Relaxed surfaces of SrMg2N2 (P-3m1)

Miller indices refer to the conventional cell with roughly a = 3.6 Å, c = 6.4 Å. A slab's termination, or an adsorbate's site, needn't be the most stable one. Unless it was free, the lattice is the bulk crystal's, which may come from another functional.

A (01-11) slab (12 Mg, 12 N and 6 Sr atoms), relaxed in r2SCAN:
30
Lattice="3.6117 0 0 -1.8058 7.0744 0 0 0 31.0956" pbc="T T F"
Mg 1.806 3.997 7.916
Sr 0 0.077 8.36
N 0 4.936 8.399
N 1.806 2.033 8.806
Mg 0 2.964 9.481
Mg 0 5.453 10.478
N 1.806 6.407 11.155
Sr 1.806 1.341 11.358
N 0 3.455 11.529
Mg 1.806 4.408 12.166
Mg 1.806 6.81 13.317
N 1.806 0.7 13.995
Sr 0 2.775 14.137
N 1.806 4.831 14.293
Mg 0 5.789 14.984
Mg 1.806 1.125 16.111
N 0 2.084 16.803
Sr 1.806 4.139 16.958
N 0 6.215 17.1
Mg 0 0.104 17.779
Mg 0 2.506 18.929
N 1.806 3.459 19.566
Sr 0 5.574 19.737
N 0 0.507 19.94
Mg 1.806 1.461 20.618
Mg 1.806 3.95 21.615
N 0 4.882 22.29
N 1.806 1.979 22.696
Sr 1.806 6.837 22.735
Mg 0 2.918 23.18

A (0001) slab (4 Mg, 4 N and 2 Sr atoms), relaxed in r2SCAN:
10
Lattice="3.6117 0 0 -1.8058 3.1278 0 0 0 26.4328" pbc="T T F"
Mg 0 2.085 7.696
N 1.806 1.043 8.281
Sr 0 0 10.043
N 0 2.085 11.825
Mg 1.806 1.043 12.387
Mg 0 2.085 14.046
N 1.806 1.043 14.608
Sr 0 0 16.39
N 0 2.085 18.151
Mg 1.806 1.043 18.736

A (01-12) slab (24 Mg, 24 N and 12 Sr atoms), relaxed in r2SCAN:
60
Lattice="7.2233 0 0 0 8.9105 0 0 0 28.7643" pbc="T T F"
Sr 0 8.297 7.704
Mg 0 5.422 8.124
Mg 3.612 5.93 8.119
N 1.678 6.652 8.317
N 5.545 6.652 8.317
N 3.612 4.237 9.607
N 0 4.085 9.673
Sr 1.852 2.234 9.823
Sr 5.371 2.234 9.823
Mg 1.811 5.286 9.954
Mg 5.412 5.286 9.954
Mg 1.913 7.983 10.022
Mg 5.31 7.983 10.022
N 0 0.173 10.215
N 3.612 0.209 10.481
N 1.814 6.427 11.708
N 5.41 6.427 11.708
Mg 0 7.5 11.925
Mg 3.612 7.544 12.038
Mg 0 1.254 12.215
Sr 0 4.331 12.243
Sr 3.612 4.377 12.238
Mg 3.612 1.282 12.291
N 1.794 2.39 12.641
N 5.429 2.39 12.641
N 0 8.613 13.795
N 3.612 8.619 13.879
Mg 1.792 0.82 14.167
Mg 5.431 0.82 14.167
Sr 1.784 6.588 14.382
Sr 5.439 6.588 14.382
Mg 1.792 3.445 14.597
Mg 5.431 3.445 14.597
N 3.612 4.556 14.885
N 0 4.562 14.969
N 1.794 1.875 16.124
N 5.429 1.875 16.124
Mg 0 3.01 16.549
Mg 3.612 2.983 16.474
Sr 0 8.845 16.521
Sr 3.612 8.798 16.526
Mg 3.612 5.631 16.727
Mg 0 5.675 16.839
N 1.814 6.748 17.056
N 5.41 6.748 17.056
N 3.612 4.056 18.283
N 0 4.092 18.549
Mg 1.913 5.193 18.742
Mg 5.31 5.193 18.742
Mg 1.811 7.889 18.81
Mg 5.412 7.889 18.81
Sr 1.852 2.03 18.941
Sr 5.371 2.03 18.941
N 0 0.18 19.091
N 3.612 0.028 19.157
N 1.678 6.523 20.447
N 5.545 6.523 20.447
Mg 3.612 7.246 20.646
Mg 0 7.753 20.641
Sr 0 4.878 21.06
